Relaxed crystal structures

TiRhSn (F-43m), relaxed in r2SCAN:
{"group": "F-43m", "cell": {"a": 6.144}, "sites": [["Ti", "4a", 0, 0, 0], ["Sn", "4b", 0.5, 0.5, 0.5], ["Rh", "4c", 0.25, 0.25, 0.25]]}
